Relaxed structures from a DFT study of these cases:
- interstitial Si in CoSi (P213)
- Si on Co's site in CoSi (P213)
- Si on Co's site paired with interstitial Co in CoSi (P213)
- Co vacancy in CoSi (P213)
- Si vacancy in CoSi (P213)
- Co on Si's site in CoSi (P213)

They can include metastable forms and reference structures, such as a clean host or a free molecule. Learned potentials proposed many of the starting structures, and made any amorphous part.

A periodic cell (Co65Si63, net moment 4.9 μB), relaxed in r2SCAN:
128
Lattice="8.7646 8.7646 0 8.7646 0 8.7646 8.7646 -8.7646 0" pbc="T T T"
Co 9.391 -8.138 0.626
Co 9.395 -3.751 0.645
Co 13.785 -3.758 0.639
Co 5.022 -3.739 0.642
Co 5.014 0.644 0.631
Co 9.402 0.639 0.637
Co 13.782 0.63 0.643
Co 9.407 5.017 0.628
Si 10.255 -5.899 0.667
Si 5.888 -1.497 0.691
Si 10.27 -1.514 0.694
Si 14.65 -1.518 0.691
Si 5.891 2.871 0.672
Si 10.273 2.879 0.685
Si 14.65 2.877 0.686
Si 10.269 7.252 0.677
Co 12.485 -5.967 1.504
Co 8.115 -5.942 1.543
Si 7.256 -3.695 1.509
Co 3.742 -1.557 1.548
Si 2.865 0.668 1.488
Si 7.25 0.694 1.506
Si 11.643 0.684 1.51
Si 16.017 0.678 1.504
Si 7.269 5.076 1.495
Si 11.641 5.068 1.503
Si 11.666 -3.731 1.565
Co 12.513 -1.563 1.565
Co 16.894 -1.555 1.551
Co 8.12 -1.544 1.557
Co 8.133 2.823 1.55
Co 12.51 2.829 1.556
Co 10.271 -5.047 2.797
Co 14.755 -5.015 2.799
Co 5.924 -0.617 2.832
Co 10.312 -0.627 2.821
Co 14.697 -0.644 2.828
Co 19.073 -0.647 2.822
Co 10.319 3.746 2.829
Co 14.698 3.745 2.83
Si 9.439 -2.873 2.87
Si 13.811 -2.912 2.903
Si 9.447 1.51 2.878
Si 13.832 1.504 2.877
Si 18.195 1.49 2.865
Si 5.034 1.553 2.9
Si 9.45 5.885 2.876
Si 13.831 5.892 2.877
Co 11.558 -7.264 3.72
Co 12.505 -5.044 3.729
Co 7.204 -2.824 3.743
Co 15.983 -2.827 3.742
Si 8.068 -0.677 3.697
Si 12.464 -0.672 3.699
Si 16.84 -0.688 3.698
Co 15.972 1.548 3.743
Co 7.199 1.566 3.75
Co 11.592 1.556 3.746
Si 8.09 3.698 3.702
Si 12.462 3.697 3.698
Si 16.837 3.692 3.694
Co 11.594 5.932 3.746
Si 12.459 8.069 3.693
Co 11.556 -2.764 3.754
Co 13.769 -8.13 5.021
Si 14.6 -5.861 5.043
Co 9.4 -3.744 5.005
Co 18.17 -3.743 5.026
Co 9.394 0.643 5.018
Co 13.79 0.642 5.022
Co 18.175 0.63 5.013
Si 19.096 2.907 5.029
Co 13.784 5.019 5.02
Co 13.849 -3.672 5.081
Si 10.26 -1.494 5.077
Si 14.668 -1.493 5.078
Si 19.038 -1.51 5.071
Si 10.267 2.877 5.068
Si 14.658 2.877 5.067
Si 14.648 7.26 5.067
Si 11.673 -3.731 5.83
Co 16.882 -5.936 5.931
Si 16.032 -3.686 5.901
Co 8.12 -1.551 5.934
Co 21.272 -1.562 5.942
Co 12.51 -1.549 5.939
Co 16.903 -1.546 5.942
Si 7.245 0.691 5.886
Si 11.641 0.686 5.885
Si 16.033 0.692 5.888
Si 20.399 0.671 5.893
Co 12.51 2.83 5.934
Co 16.915 2.832 5.923
Si 11.641 5.066 5.894
Si 16.027 5.066 5.883
Co 12.516 -5.978 6.005
Co 14.702 -5.02 7.217
Co 19.076 -5.022 7.207
Co 10.316 -0.637 7.21
Co 14.707 -0.625 7.218
Co 19.086 -0.646 7.222
Co 23.463 -0.645 7.214
Si 18.224 1.506 7.248
Co 14.706 3.744 7.204
Co 19.097 3.75 7.198
Si 18.222 5.885 7.244
Si 13.842 -2.864 7.269
Si 18.219 -2.877 7.269
Si 9.441 1.504 7.251
Si 13.834 1.509 7.256
Si 22.607 1.493 7.271
Si 13.831 5.882 7.263
Co 15.975 -7.213 8.128
Si 16.84 -5.066 8.075
Co 11.592 -2.834 8.12
Co 15.982 -2.822 8.138
Co 20.361 -2.842 8.149
Si 12.462 -0.69 8.076
Si 16.848 -0.681 8.083
Si 21.225 -0.698 8.089
Co 11.586 1.543 8.115
Co 15.986 1.558 8.12
Co 20.349 1.55 8.137
Si 12.456 3.694 8.073
Si 16.853 3.697 8.066
Si 21.226 3.701 8.094
Co 15.978 5.933 8.121
Si 16.839 8.074 8.074

A periodic cell (Co63Si65), relaxed in r2SCAN:
128
Lattice="8.7646 8.7646 0 8.7646 0 8.7646 8.7646 -8.7646 0" pbc="T T T"
Co 5.035 -3.752 0.637
Co 9.384 -3.715 0.643
Co 13.786 -3.736 0.642
Co 5.049 0.643 0.62
Co 9.405 0.64 0.64
Co 13.774 0.651 0.628
Si 9.426 -8.103 0.662
Si 10.348 -5.723 0.686
Si 5.899 -1.515 0.682
Si 10.268 -1.497 0.684
Si 14.633 -1.505 0.678
Si 5.9 2.888 0.68
Si 10.271 2.869 0.686
Si 14.665 2.866 0.667
Co 9.392 5.01 0.651
Si 10.311 7.113 0.686
Co 8.223 -6.063 1.525
Co 12.518 -5.907 1.542
Si 7.256 -3.698 1.502
Si 11.648 -3.667 1.525
Co 3.751 -1.561 1.549
Co 8.121 -1.55 1.549
Co 16.917 -1.448 1.508
Si 7.267 0.684 1.504
Si 11.633 0.686 1.507
Si 15.878 0.686 1.546
Co 8.125 2.834 1.55
Co 12.513 2.826 1.549
Si 11.66 5.044 1.508
Si 7.256 5.076 1.511
Co 12.499 -1.542 1.551
Si 3.042 0.686 1.584
Co 19.054 -0.542 2.701
Co 14.698 -5.016 2.832
Co 5.933 -0.64 2.825
Co 10.314 -0.639 2.834
Co 10.314 3.748 2.826
Co 14.717 3.728 2.811
Co 10.306 -5.011 2.858
Si 9.445 -2.864 2.888
Si 13.826 -2.876 2.878
Co 14.663 -0.66 2.856
Si 5.097 1.525 2.884
Si 9.45 1.507 2.869
Si 13.808 1.508 2.896
Si 9.431 5.9 2.866
Si 13.834 5.88 2.872
Si 18.215 1.584 3.042
Si 12.468 -5.061 3.704
Co 7.211 -2.839 3.737
Co 11.596 -2.831 3.748
Co 15.985 -2.817 3.722
Si 8.075 -0.69 3.69
Si 12.449 -0.686 3.707
Si 16.832 -0.673 3.701
Co 11.591 1.549 3.748
Co 7.222 1.551 3.734
Si 8.078 3.707 3.685
Si 12.46 3.696 3.696
Si 16.834 3.704 3.701
Co 11.575 5.953 3.728
Si 12.465 8.07 3.704
Co 11.622 -7.223 3.754
Co 15.969 1.549 3.751
Co 13.793 -8.123 5.022
Co 9.406 -3.743 5.029
Co 13.79 -3.739 5.026
Co 18.166 -3.73 5.012
Co 9.416 0.628 5.01
Co 13.777 0.637 5.035
Co 18.172 0.62 5.049
Si 10.272 2.895 5.043
Co 13.78 5.015 5.015
Si 14.653 -5.886 5.062
Si 10.276 -1.508 5.077
Si 14.643 -1.513 5.074
Si 19.031 -1.508 5.067
Si 14.644 2.872 5.07
Si 19.054 2.883 5.097
Si 14.648 7.253 5.057
Co 12.512 -5.933 5.933
Co 16.869 -5.909 5.899
Si 11.643 -3.703 5.889
Si 16.016 -3.69 5.879
Co 8.132 -1.565 5.921
Co 21.266 -1.554 5.926
Co 12.486 -1.544 5.948
Co 16.881 -1.549 5.927
Si 7.259 0.678 5.869
Si 11.63 0.667 5.9
Si 16.014 0.682 5.899
Si 20.417 0.68 5.9
Co 16.889 2.825 5.933
Si 11.636 5.07 5.88
Si 16.017 5.057 5.883
Co 12.493 2.811 5.953
Si 9.45 1.547 7.113
Co 14.712 -5.042 7.221
Co 19.078 -5.014 7.204
Si 18.211 -2.866 7.249
Co 14.691 -0.648 7.215
Co 19.078 -0.643 7.214
Co 23.45 -0.632 7.199
Co 14.69 3.737 7.211
Co 19.08 3.735 7.222
Si 13.838 -2.886 7.252
Co 10.272 -0.611 7.317
Si 13.831 1.502 7.257
Si 18.213 1.504 7.268
Si 22.605 1.511 7.256
Si 13.821 5.883 7.253
Si 18.207 5.869 7.26
Si 16.789 8.025 8.025
Si 16.856 -5.064 8.068
Co 11.62 -2.866 8.105
Co 15.98 -2.838 8.117
Co 20.354 -2.832 8.124
Si 12.465 -0.697 8.092
Si 16.842 -0.686 8.078
Si 21.219 -0.689 8.075
Co 15.979 1.549 8.122
Co 20.363 1.549 8.126
Si 12.469 3.701 8.07
Si 16.839 3.69 8.076
Si 21.236 3.685 8.078
Co 15.964 5.921 8.132
Co 16.081 -7.257 8.153
Co 11.466 1.525 8.223
